Relaxed surfaces of In3Al5O12 (Ia-3d)

Miller indices refer to the conventional cell with roughly a = 12.0 Å. A slab's termination, or an adsorbate's site, needn't be the most stable one. Unless it was free, the lattice is the bulk crystal's, which may come from another functional.

A (100) slab (40 Al, 24 In and 96 O atoms), relaxed in r2SCAN with the first 68 atoms held:
160
Lattice="11.8333 0 0 0 11.8333 0 0 0 26.1733" pbc="T T F"
O 1.773 0.34 10.991
O 10.06 5.577 10.991
O 4.143 6.257 10.991
O 7.69 11.493 10.991
O 11.216 1.773 11.267
O 0.617 4.143 11.267
O 6.534 7.69 11.267
O 5.3 10.06 11.267
Al 0 0 11.608
Al 5.917 0 11.608
Al 2.958 1.479 11.608
In 8.875 1.479 11.608
In 2.958 4.438 11.608
Al 8.875 4.438 11.608
Al 0 5.917 11.608
Al 5.917 5.917 11.608
Al 2.958 7.396 11.608
In 8.875 7.396 11.608
In 2.958 10.354 11.608
Al 8.875 10.354 11.608
O 6.534 1.773 11.948
O 5.3 4.143 11.948
O 11.216 7.69 11.948
O 0.617 10.06 11.948
O 4.143 0.34 12.224
O 7.69 5.577 12.224
O 1.773 6.257 12.224
O 10.06 11.493 12.224
O 2.341 2.618 12.793
O 9.492 3.298 12.793
O 3.575 8.535 12.793
O 8.258 9.215 12.793
In 0 2.958 13.087
Al 5.917 2.958 13.087
Al 0 8.875 13.087
In 5.917 8.875 13.087
O 0.34 0.617 13.381
O 11.493 5.3 13.381
O 5.577 6.534 13.381
O 6.257 11.216 13.381
O 8.535 1.185 13.949
O 3.298 4.732 13.949
O 9.215 7.102 13.949
O 2.618 10.648 13.949
O 4.732 2.341 14.226
O 7.102 3.575 14.226
O 1.185 8.258 14.226
O 10.648 9.492 14.226
Al 1.479 0 14.566
In 4.438 0 14.566
Al 7.396 0 14.566
In 10.354 0 14.566
Al 2.958 2.958 14.566
Al 8.875 2.958 14.566
In 1.479 5.917 14.566
Al 4.438 5.917 14.566
In 7.396 5.917 14.566
Al 10.354 5.917 14.566
Al 2.958 8.875 14.566
Al 8.875 8.875 14.566
O 10.648 2.341 14.906
O 1.185 3.575 14.906
O 7.102 8.258 14.906
O 4.732 9.492 14.906
O 2.618 1.185 15.183
O 9.215 4.732 15.183
O 3.298 7.102 15.183
O 8.535 10.648 15.183
O 11.521 0.911 7.368
In 0 2.958 7.393
O 0.312 5.006 7.368
O 6.229 6.828 7.368
In 5.917 8.875 7.393
O 5.604 10.922 7.368
O 3.248 1.158 8.08
O 8.585 4.758 8.08
O 2.668 7.075 8.08
O 9.165 10.675 8.08
O 7.218 2.209 8.293
O 4.616 3.707 8.293
O 10.532 8.126 8.293
O 1.301 9.624 8.293
Al 10.392 0.065 8.502
Al 1.441 5.851 8.502
Al 7.358 5.982 8.502
Al 4.475 11.768 8.502
In 7.449 0.079 8.728
In 4.384 5.838 8.728
In 10.301 5.995 8.728
In 1.532 11.755 8.728
Al 3.084 2.897 8.817
Al 8.75 3.02 8.817
Al 2.833 8.813 8.817
Al 9 8.937 8.817
O 1.264 2.434 9.011
O 10.569 3.483 9.011
O 4.652 8.35 9.011
O 7.181 9.4 9.011
O 9.316 1.239 9.249
O 2.517 4.678 9.249
O 8.434 7.155 9.249
O 3.399 10.595 9.249
O 5.574 0.553 9.749
O 6.26 5.364 9.749
O 0.343 6.47 9.749
O 11.49 11.28 9.749
In 5.917 2.958 9.878
In 0 8.875 9.878
Al 0 2.958 10.157
Al 5.917 8.875 10.157
O 3.641 2.608 10.489
O 8.193 3.309 10.489
O 2.276 8.525 10.489
O 9.557 9.225 10.489
O 6.168 0.494 15.715
O 5.665 5.422 15.715
O 11.582 6.411 15.715
O 0.252 11.339 15.715
In 5.917 2.958 16.031
In 0 8.875 16.031
Al 0 2.958 16.135
Al 5.917 8.875 16.135
O 8.253 2.585 16.407
O 3.581 3.332 16.407
O 9.497 8.501 16.407
O 2.336 9.249 16.407
O 0.814 1.836 17.158
O 11.02 4.081 17.158
O 5.103 7.752 17.158
O 6.73 9.998 17.158
Al 0.11 0.186 17.448
Al 11.723 5.73 17.448
Al 5.807 6.103 17.448
Al 6.027 11.647 17.448
O 10.12 0.62 17.544
O 1.713 5.296 17.544
O 7.63 6.537 17.544
O 4.204 11.213 17.544
In 3.058 1.462 17.585
In 8.775 4.455 17.585
In 2.858 7.379 17.585
In 8.975 10.371 17.585
O 5.546 1.589 17.789
O 6.287 4.327 17.789
O 0.371 7.506 17.789
O 11.463 10.244 17.789
Al 8.583 1.544 17.887
Al 3.25 4.372 17.887
Al 9.167 7.461 17.887
Al 2.667 10.289 17.887
O 7.668 0.101 18.235
O 4.165 5.816 18.235
O 10.082 6.017 18.235
O 1.752 11.733 18.235
Al 5.917 2.958 18.803
Al 0 8.875 18.803
O 7.857 2.779 18.997
O 3.976 3.138 18.997
O 9.893 8.696 18.997
O 1.94 9.054 18.997
